Relaxed point defects in CuZn2AlSe4 (I-42m)

Each is one defect in a periodic cell, named by the atoms that it adds and removes. Nearby atoms may have rearranged, and its site needn't be the most stable one. Unless it was free, the lattice is the bulk crystal's, which may come from another functional.

One interstitial N atom (Al6Cu6NSe24Zn12, charge -3), loosely relaxed in r2SCAN:
49
Lattice="2.815 -8.445 -5.5966 2.815 8.445 -5.5966 8.445 -2.815 5.5966" pbc="T T T"
Zn 5.604 -2.76 -8.432
Zn 5.713 2.892 -8.216
Se 7.146 1.252 -7.082
Se 7.052 -4.171 -7.007
Se 4.235 -1.377 -6.927
Se 4.383 4.39 -6.851
Se 9.929 -1.358 -6.635
Cu 8.523 2.635 -5.687
Cu 2.876 2.928 -5.685
Al 5.675 -5.539 -5.599
Al 5.686 0.056 -5.627
Cu 8.437 -2.838 -5.513
Al 11.306 0.047 -5.446
Se 4.215 1.419 -4.29
Se 7.033 3.869 -4.301
Se 3.927 7.083 -4.349
Se 7.05 -6.812 -4.215
Se 4.234 -4.202 -4.244
Se 9.934 -4.208 -4.176
Se 7.052 -1.334 -4.215
Se 12.785 -1.29 -4.147
Se 9.937 1.468 -4.11
Zn 5.866 -8.799 -3.042
Zn 2.793 0.013 -2.904
Zn 5.641 -2.782 -2.841
Zn 11.358 -2.752 -2.823
Zn 8.466 -5.551 -2.749
Zn 8.434 0.086 -2.743
Zn 5.663 2.711 -2.75
Zn 11.307 2.875 -2.622
Se 4.175 -1.405 -1.579
Se 9.687 4.313 -1.478
Se 9.902 -1.391 -1.395
Se 1.486 1.45 -1.355
Se 9.845 -7.046 -1.345
Se 7.054 -4.148 -1.336
Se 6.984 1.332 -1.213
Cu 11.092 -11.177 -0.13
Cu 11.257 -5.627 0.001
Al 8.517 -2.773 0.005
Al 8.45 2.851 -0.044
Cu 5.291 -0.317 0.297
Al 3.125 -2.524 0.397
Se 9.829 -4.244 1.338
Se 9.846 1.448 1.338
Se 7.253 -1.404 1.388
N 4.163 -1.518 1.484
Zn 5.301 -2.652 2.557
Zn 8.524 0.022 2.814

One interstitial N atom (Al6Cu6NSe24Zn12, charge -1), loosely relaxed in r2SCAN:
49
Lattice="2.815 -8.445 -5.5966 2.815 8.445 -5.5966 8.445 -2.815 5.5966" pbc="T T T"
Zn 5.815 -2.738 -8.363
Se 4.241 -1.441 -6.983
Se 4.305 4.254 -7.04
Se 7.087 -4.222 -6.902
Se 9.835 -1.357 -6.944
Se 7.012 1.398 -6.942
Cu 3.005 2.644 -5.735
Al 5.61 -5.604 -5.632
Cu 8.437 -2.741 -5.568
Al 5.625 -0.044 -5.6
Cu 8.398 2.821 -5.552
Al 11.182 0.028 -5.519
Se 7.041 -6.958 -4.254
Se 4.219 -4.209 -4.265
Se 4.312 7.176 -4.256
Se 9.776 -4.14 -4.188
Se 7.017 -1.396 -4.202
Se 12.624 -1.394 -4.219
Se 4.247 1.318 -4.223
Se 6.959 4.247 -4.225
Se 9.789 1.412 -4.147
Zn 5.695 -8.354 -2.795
Zn 2.846 -5.641 -2.847
Zn 8.418 -5.56 -2.758
Zn 5.585 -2.801 -2.795
Zn 11.239 -2.825 -2.77
Zn 2.723 0.024 -2.797
Zn 5.584 2.811 -2.812
Zn 8.391 0.009 -2.715
Zn 11.156 2.856 -2.685
Zn 8.398 5.569 -2.727
Se 4.167 -1.385 -1.387
Se 6.965 1.432 -1.373
Se 1.343 1.517 -1.433
Se 9.714 -7.015 -1.268
Se 6.972 -4.19 -1.33
Se 9.804 -1.44 -1.317
Se 9.692 4.166 -1.242
Cu 11.203 -5.6 0.007
Al 2.8 -2.772 -0.003
Cu 5.595 -0.006 -0.01
Al 8.368 -2.803 0.053
Al 8.301 2.657 0.248
Se 10.516 1.594 1.086
Se 9.762 -4.219 1.399
Se 6.92 -1.474 1.397
N 8.697 1.493 1.553
Zn 8.264 0.1 2.745
Cu 8.4 -2.795 5.531

One interstitial N atom (Al6Cu6NSe24Zn12, charge +1), loosely relaxed in r2SCAN:
49
Lattice="2.815 -8.445 -5.5966 2.815 8.445 -5.5966 8.445 -2.815 5.5966" pbc="T T T"
Zn 5.653 -2.763 -8.359
Se 7.127 1.526 -7.636
Se 7.065 -4.189 -6.967
Se 9.837 -1.413 -7
Se 4.166 4.181 -6.972
Se 4.41 -1.215 -6.923
N 6.961 1.269 -5.874
Cu 8.29 2.616 -5.76
Al 5.652 -5.595 -5.651
Cu 2.879 -2.656 -5.716
Cu 8.467 -2.81 -5.566
Al 5.6 5.575 -5.631
Al 5.72 0.075 -5.293
Se 7.138 -6.994 -4.371
Se 4.253 -4.126 -4.351
Se 12.602 -1.394 -4.303
Se 9.841 1.374 -4.265
Se 7.019 4.19 -4.272
Se 4.219 7.008 -4.308
Se 9.89 -4.196 -4.182
Se 7.053 -1.513 -4.103
Se 4.139 1.391 -4.098
Zn 5.848 -8.573 -3.062
Zn 2.639 -5.392 -3.06
Zn 8.457 -5.632 -2.819
Zn 8.462 -0.043 -2.781
Zn 5.615 2.805 -2.782
Zn 11.227 2.814 -2.811
Zn 8.44 5.59 -2.816
Zn 5.597 -2.875 -2.735
Zn 11.294 -2.782 -2.734
Zn 2.749 -0.028 -2.726
Se 9.865 -7.007 -1.37
Se 7.09 1.425 -1.386
Se 9.819 4.193 -1.367
Se 6.987 -4.309 -1.283
Se 4.188 -1.458 -1.347
Se 9.816 -1.457 -1.311
Se 1.387 1.437 -1.336
Al 8.431 -8.427 -0.072
Cu 5.702 -0.046 -0.089
Cu 11.226 -0.045 0.049
Al 8.438 2.816 0.036
Cu 11.211 5.623 -0.044
Al 8.419 -2.842 0.066
Se 9.847 -4.242 1.373
Se 7.034 -1.418 1.389
Se 9.868 1.451 1.394
Zn 8.459 0.025 2.793

One interstitial N atom (Al6Cu6NSe24Zn12, charge +3), loosely relaxed in r2SCAN:
49
Lattice="2.815 -8.445 -5.5966 2.815 8.445 -5.5966 8.445 -2.815 5.5966" pbc="T T T"
Zn 8.385 0.06 -8.373
Zn 5.569 2.835 -8.38
Zn 5.854 -2.638 -8.152
Se 4.16 -1.393 -6.989
Se 9.823 -1.34 -6.969
Se 6.964 1.438 -6.943
Se 4.14 4.249 -6.937
Se 7.049 -4.259 -6.828
Cu 2.918 2.639 -5.664
Cu 8.409 -2.704 -5.579
Al 5.575 0.012 -5.625
Cu 8.395 2.849 -5.593
Al 5.59 5.617 -5.584
Al 5.558 -5.623 -5.49
Cu 13.974 -2.851 -5.533
Se 9.753 -4.163 -4.263
Se 6.999 -7.02 -4.204
Se 4.167 -4.197 -4.186
Se 6.937 -1.362 -4.228
Se 12.617 -1.34 -4.247
Se 9.811 1.449 -4.239
Se 6.974 4.228 -4.216
Se 4.199 7.053 -4.232
Se 4.207 1.356 -4.143
Zn 11.232 -2.799 -2.884
Zn 8.401 -5.605 -2.81
Zn 5.594 -2.809 -2.768
Zn 2.778 -0.089 -2.759
Zn 8.408 0.031 -2.842
Zn 5.616 2.824 -2.772
Zn 11.193 2.848 -2.806
Se 9.842 -7.009 -1.375
Se 7.026 -4.213 -1.355
Se 9.805 -1.406 -1.393
Se 7.006 1.403 -1.376
Se 9.792 4.308 -1.429
Se 4.195 -1.431 -1.311
Se 1.402 1.338 -1.259
Al 8.294 2.986 -0.136
Al 8.398 -8.376 -0.007
Cu 11.248 -5.621 0.017
Al 8.435 -2.823 -0.001
Cu 5.593 0.054 0.011
N 9.331 2.084 1.025
Se 7.006 -1.392 1.326
Se 9.82 -4.222 1.367
Se 10.296 0.918 1.74
Zn 5.543 -2.76 2.756
Zn 8.216 -0.284 3.049

One interstitial N atom (Al6Cu6NSe24Zn12, charge -2, atomic moments summing to 0.8 μB), loosely relaxed in r2SCAN:
49
Lattice="2.815 -8.445 -5.5966 2.815 8.445 -5.5966 8.445 -2.815 5.5966" pbc="T T T"
Zn 5.583 -2.774 -8.404
Zn 5.685 2.888 -8.231
Se 7.131 1.286 -7.07
Se 7.033 -4.183 -6.992
Se 4.229 -1.376 -6.914
Se 4.388 4.401 -6.849
Se 9.898 -1.381 -6.722
Cu 2.899 2.937 -5.669
Al 5.654 -5.55 -5.597
Al 5.689 0.056 -5.629
Cu 8.481 2.674 -5.648
Cu 8.427 -2.844 -5.53
Al 11.278 0.031 -5.482
Se 4.219 1.415 -4.285
Se 3.979 7.057 -4.294
Se 7.066 -6.809 -4.21
Se 4.231 -4.21 -4.233
Se 9.92 -4.191 -4.175
Se 7.062 -1.34 -4.225
Se 12.755 -1.303 -4.169
Se 7.008 3.928 -4.238
Se 9.915 1.452 -4.125
Zn 5.888 -8.757 -3.085
Zn 5.68 -2.809 -2.861
Zn 2.789 0.038 -2.891
Zn 11.356 -2.754 -2.809
Zn 8.486 -5.535 -2.733
Zn 8.439 0.06 -2.743
Zn 5.622 2.706 -2.731
Zn 11.298 2.857 -2.636
Se 4.206 -1.405 -1.591
Se 9.913 -1.38 -1.378
Se 9.697 4.274 -1.448
Se 9.84 -7.044 -1.335
Se 7.051 -4.158 -1.324
Se 1.46 1.434 -1.338
Se 6.976 1.325 -1.217
Cu 11.112 5.67 -0.091
Cu 11.252 -5.625 0.012
Al 8.528 -2.781 -0.006
Al 8.438 2.842 -0.011
Al 3.112 -2.538 0.329
Cu 5.355 -0.304 0.251
Se 9.85 1.438 1.347
Se 9.83 -4.231 1.36
N 4.218 -1.466 1.363
Se 7.263 -1.41 1.406
Zn 5.33 -2.629 2.533
Zn 8.523 0.046 2.838

One interstitial N atom (Al6Cu6NSe24Zn12, atomic moments summing to 0.7 μB), loosely relaxed in r2SCAN:
49
Lattice="2.815 -8.445 -5.5966 2.815 8.445 -5.5966 8.445 -2.815 5.5966" pbc="T T T"
Zn 5.872 -2.704 -8.257
Se 4.234 -1.44 -6.961
Se 4.291 4.269 -7.034
Se 7.082 -4.251 -6.876
Se 9.837 -1.38 -6.936
Se 7.004 1.398 -6.93
Cu 3.034 2.636 -5.761
Al 5.578 -5.616 -5.602
Cu 8.441 -2.764 -5.555
Al 5.63 -0.04 -5.584
Cu 8.394 2.823 -5.553
Al 11.193 0.021 -5.536
Se 7.008 -6.981 -4.236
Se 4.199 -4.214 -4.238
Se 9.795 -4.18 -4.174
Se 7.01 -1.408 -4.196
Se 12.623 -1.399 -4.225
Se 4.238 1.318 -4.201
Se 9.802 1.417 -4.17
Se 6.959 4.246 -4.221
Se 4.28 7.158 -4.247
Zn 5.675 -8.376 -2.763
Zn 2.831 -5.664 -2.832
Zn 8.38 -5.57 -2.754
Zn 5.571 -2.797 -2.778
Zn 11.254 -2.825 -2.777
Zn 2.704 0.024 -2.774
Zn 8.406 0.008 -2.755
Zn 5.588 2.813 -2.81
Zn 11.155 2.869 -2.716
Zn 8.4 5.588 -2.747
Se 4.153 -1.378 -1.377
Se 6.965 1.403 -1.383
Se 1.323 1.531 -1.435
Se 9.726 -7.001 -1.286
Se 6.967 -4.185 -1.325
Se 9.807 -1.434 -1.324
Se 9.695 4.176 -1.263
Cu 11.204 -5.609 0.02
Al 2.805 -2.771 0.009
Al 8.371 -2.803 0.049
Cu 5.569 0.001 -0.003
Al 8.282 2.692 0.158
Se 10.566 1.646 1.05
Se 9.769 -4.21 1.393
Se 6.937 -1.44 1.386
N 8.789 1.47 1.455
Zn 8.256 0.125 2.744
Cu 8.398 -2.787 5.53

One interstitial N atom (Al6Cu6NSe24Zn12, charge +2, atomic moments summing to 0.8 μB), loosely relaxed in r2SCAN:
49
Lattice="2.815 -8.445 -5.5966 2.815 8.445 -5.5966 8.445 -2.815 5.5966" pbc="T T T"
Zn 5.65 -2.769 -8.367
Se 7.192 1.574 -7.675
Se 7.068 -4.175 -6.962
Se 9.839 -1.421 -6.994
Se 4.164 4.179 -6.982
Se 4.394 -1.24 -6.918
N 6.945 1.264 -5.947
Al 5.655 -5.595 -5.675
Cu 2.872 -2.672 -5.699
Cu 8.286 2.605 -5.743
Cu 8.465 -2.795 -5.556
Al 5.606 5.573 -5.643
Al 5.706 0.052 -5.31
Se 7.133 -6.973 -4.344
Se 4.26 -4.135 -4.345
Se 12.618 -1.42 -4.306
Se 9.827 1.369 -4.254
Se 7.019 4.191 -4.274
Se 4.214 7.006 -4.32
Se 9.883 -4.187 -4.173
Se 7.059 -1.491 -4.1
Se 4.162 1.408 -4.116
Zn 5.884 -8.626 -3.1
Zn 2.603 -5.371 -3.1
Zn 8.477 -5.618 -2.784
Zn 5.615 2.822 -2.777
Zn 11.215 2.818 -2.814
Zn 8.445 5.585 -2.813
Zn 5.612 -2.875 -2.733
Zn 11.284 -2.782 -2.726
Zn 2.765 -0.026 -2.747
Zn 8.453 -0.031 -2.748
Se 9.863 -7.023 -1.35
Se 4.199 -1.452 -1.353
Se 1.398 1.428 -1.351
Se 7.062 1.433 -1.365
Se 9.805 4.181 -1.361
Se 6.99 -4.309 -1.271
Se 9.815 -1.451 -1.304
Al 8.424 -8.438 -0.054
Cu 5.681 -0.032 -0.057
Cu 11.234 -0.033 0.048
Al 8.419 -2.839 0.074
Al 8.425 2.813 0.055
Se 9.845 -4.242 1.381
Se 7.03 -1.412 1.399
Se 9.865 1.446 1.398
Zn 8.457 0.025 2.798
Cu 8.405 -2.837 5.526
